Relaxed structures: Pmmn Ag3Sn(100) on Fm-3m ZrO2(111)

2 cells of Ag3Sn(100) on 6 of ZrO2(111), with [010] along [1-21]; the film is strained by +4.3% and +3.3% in the plane and −3.6% along its normal. The learned potential PET-MAD placed the film on the substrate, for up to three pairs of terminations. DFT then relaxed up to 6 Å on each side of the interface, with the rest of the substrate held and the rest of the film rigid, and the same atoms of each slab alone.

The interface (30 Ag, 84 O, 10 Sn and 42 Zr atoms), relaxed in r2SCAN+rVV10:
166
Lattice="0 6.2226 0 -10.7778 0 0 0 0 44.8" pbc="T T F"
O -10.775 2.074 6.962
O -7.182 2.074 6.962
O -3.59 2.074 6.962
O -8.979 5.186 6.962
O -5.386 5.186 6.962
O -1.793 5.186 6.962
Zr -8.983 3.103 7.756
Zr -5.391 3.103 7.756
Zr -1.798 3.103 7.756
Zr -7.187 6.214 7.756
Zr -3.594 6.214 7.756
Zr -0.002 6.214 7.756
O -8.979 1.035 8.496
O -5.387 1.035 8.496
O -1.794 1.035 8.496
O -10.776 4.146 8.496
O -7.183 4.146 8.496
O -3.591 4.146 8.496
O -8.981 3.109 9.903
O -5.388 3.109 9.903
O -1.796 3.109 9.903
O -7.184 6.221 9.903
O -3.592 6.221 9.903
O 0.001 6.221 9.903
Zr -8.986 1.035 10.649
Zr -5.393 1.035 10.649
Zr -1.801 1.035 10.649
Zr -7.19 4.146 10.649
Zr -3.597 4.146 10.649
Zr -0.004 4.146 10.649
O -7.184 2.072 11.378
O -3.592 2.072 11.378
O 0.001 2.072 11.378
O -8.981 5.184 11.378
O -5.388 5.184 11.378
O -1.796 5.184 11.378
O -8.982 1.037 12.848
O -5.389 1.037 12.848
O -1.796 1.037 12.848
O -7.185 4.148 12.848
O -3.593 4.148 12.848
O 0 4.148 12.848
Zr -7.185 2.074 13.581
Zr -3.593 2.074 13.581
Zr 0 2.074 13.581
Zr -8.982 5.186 13.581
Zr -5.389 5.186 13.581
Zr -1.796 5.186 13.581
O -7.185 0 14.314
O -3.593 0 14.314
O 0 0 14.314
O -8.982 3.111 14.314
O -5.389 3.111 14.314
O -1.796 3.111 14.314
O -7.185 2.074 15.781
O -3.593 2.074 15.781
O 0 2.074 15.781
O -8.982 5.186 15.781
O -5.389 5.186 15.781
O -1.796 5.186 15.781
Zr -7.185 0 16.515
Zr -3.593 0 16.515
Zr 0 0 16.515
Zr -8.982 3.111 16.515
Zr -5.389 3.111 16.515
Zr -1.796 3.111 16.515
O -8.982 1.037 17.248
O -5.389 1.037 17.248
O -1.796 1.037 17.248
O -7.185 4.148 17.248
O -3.593 4.148 17.248
O 0 4.148 17.248
O -7.185 0 18.715
O -3.593 0 18.715
O 0 0 18.715
O -8.982 3.111 18.715
O -5.389 3.111 18.715
O -1.796 3.111 18.715
Zr -8.982 1.037 19.448
Zr -5.389 1.037 19.448
Zr -1.796 1.037 19.448
Zr -7.185 4.148 19.448
Zr -3.593 4.148 19.448
Zr 0 4.148 19.448
O -7.185 2.074 20.181
O -3.593 2.074 20.181
O 0 2.074 20.181
O -8.982 5.186 20.181
O -5.389 5.186 20.181
O -1.796 5.186 20.181
O -8.982 0.942 21.608
O -5.402 0.992 21.621
O -1.783 0.993 21.622
O -7.142 4.242 21.689
O -3.593 4.203 21.717
O -0.044 4.242 21.687
Zr -10.738 2.088 22.392
Zr -7.226 2.09 22.395
Zr -3.593 2.091 22.404
Zr -8.981 5.17 22.401
Zr -5.395 5.229 22.364
Zr -1.79 5.228 22.364
O -8.984 3.059 22.857
O -5.412 3.006 23.12
O -1.773 3.01 23.121
O -10.743 0.105 23.241
O -7.217 0.108 23.242
O -3.594 0.123 23.161
O -5.334 5.126 24.458
O -1.848 5.133 24.459
O -3.591 2.184 24.639
O -8.978 4.949 24.561
O -10.668 2.28 24.674
O -7.301 2.294 24.673
Zr -3.594 0.029 25.255
Zr -5.403 3.165 25.264
Zr -1.789 3.169 25.265
Zr -7.171 6.212 25.332
Zr -0.015 6.216 25.332
Zr -8.99 3.125 25.541
O -5.438 1.002 25.965
O -1.752 1 25.986
O -8.979 0.814 26.079
O -3.585 4.273 26.124
O -6.969 4.37 26.242
O -0.205 4.362 26.226
Sn -3.575 3.296 28.483
Ag -9.091 0.09 28.572
Ag -6.15 1.739 28.578
Ag -0.936 1.705 28.562
Sn -8.965 3.143 28.597
Ag -0.873 4.729 28.558
Ag -6.248 4.773 28.553
Ag -3.67 0.149 28.68
Sn -7.15 0.138 30.776
Sn -1.748 0.111 30.831
Ag -9.922 1.659 30.847
Ag -9.885 4.749 30.829
Ag -4.485 1.694 30.923
Ag -7.147 3.237 30.855
Ag -1.768 3.242 30.868
Ag -4.518 4.742 30.854
Ag -9.004 0.117 33.137
Ag -3.615 0.117 33.137
Ag -6.256 1.674 33.136
Ag -0.868 1.674 33.136
Sn -8.992 3.227 33.136
Sn -3.603 3.227 33.136
Ag -6.255 4.779 33.137
Ag -0.866 4.779 33.137
Ag -9.863 1.736 35.434
Ag -4.474 1.736 35.434
Ag -7.208 3.229 35.425
Ag -1.819 3.229 35.425
Ag -9.856 4.728 35.433
Ag -4.467 4.728 35.433
Sn -7.142 0.119 35.45
Sn -1.753 0.119 35.45
Ag -9.05 0.123 37.663
Ag -3.661 0.123 37.663
Ag -6.255 1.729 37.673
Ag -0.866 1.729 37.673
Ag -6.252 4.728 37.669
Ag -0.863 4.728 37.669
Sn -9.008 3.234 37.942
Sn -3.619 3.234 37.942

The strained slab of Pmmn Ag3Sn(100) alone (30 Ag and 10 Sn atoms), relaxed in r2SCAN+rVV10:
40
Lattice="0 6.2226 0 -10.7778 0 0 0 0 23.04" pbc="T T F"
Sn -8.99 3.324 6.79
Sn -3.602 3.325 6.791
Ag -9.117 0.214 6.98
Ag -3.729 0.218 6.98
Ag -6.251 1.842 6.96
Ag -0.86 1.841 6.961
Ag -6.246 4.807 6.961
Ag -0.858 4.805 6.961
Sn -7.154 0.212 9.167
Sn -1.766 0.21 9.167
Ag -9.882 1.818 9.232
Ag -4.495 1.819 9.232
Ag -7.215 3.324 9.239
Ag -1.827 3.322 9.239
Ag -9.88 4.831 9.232
Ag -4.49 4.833 9.232
Ag -9.02 0.212 11.519
Ag -3.631 0.212 11.519
Ag -6.272 1.769 11.518
Ag -0.883 1.769 11.518
Sn -9.008 3.322 11.517
Sn -3.619 3.322 11.517
Ag -6.271 4.873 11.519
Ag -0.882 4.873 11.519
Sn -7.158 0.214 13.832
Sn -1.769 0.214 13.832
Ag -9.878 1.83 13.816
Ag -4.489 1.83 13.816
Ag -7.224 3.324 13.807
Ag -1.835 3.324 13.807
Ag -9.872 4.823 13.815
Ag -4.483 4.823 13.815
Ag -9.066 0.217 16.045
Ag -3.677 0.217 16.045
Ag -6.271 1.823 16.054
Ag -0.882 1.823 16.054
Ag -6.267 4.823 16.051
Ag -0.878 4.823 16.051
Sn -9.024 3.329 16.323
Sn -3.635 3.329 16.323
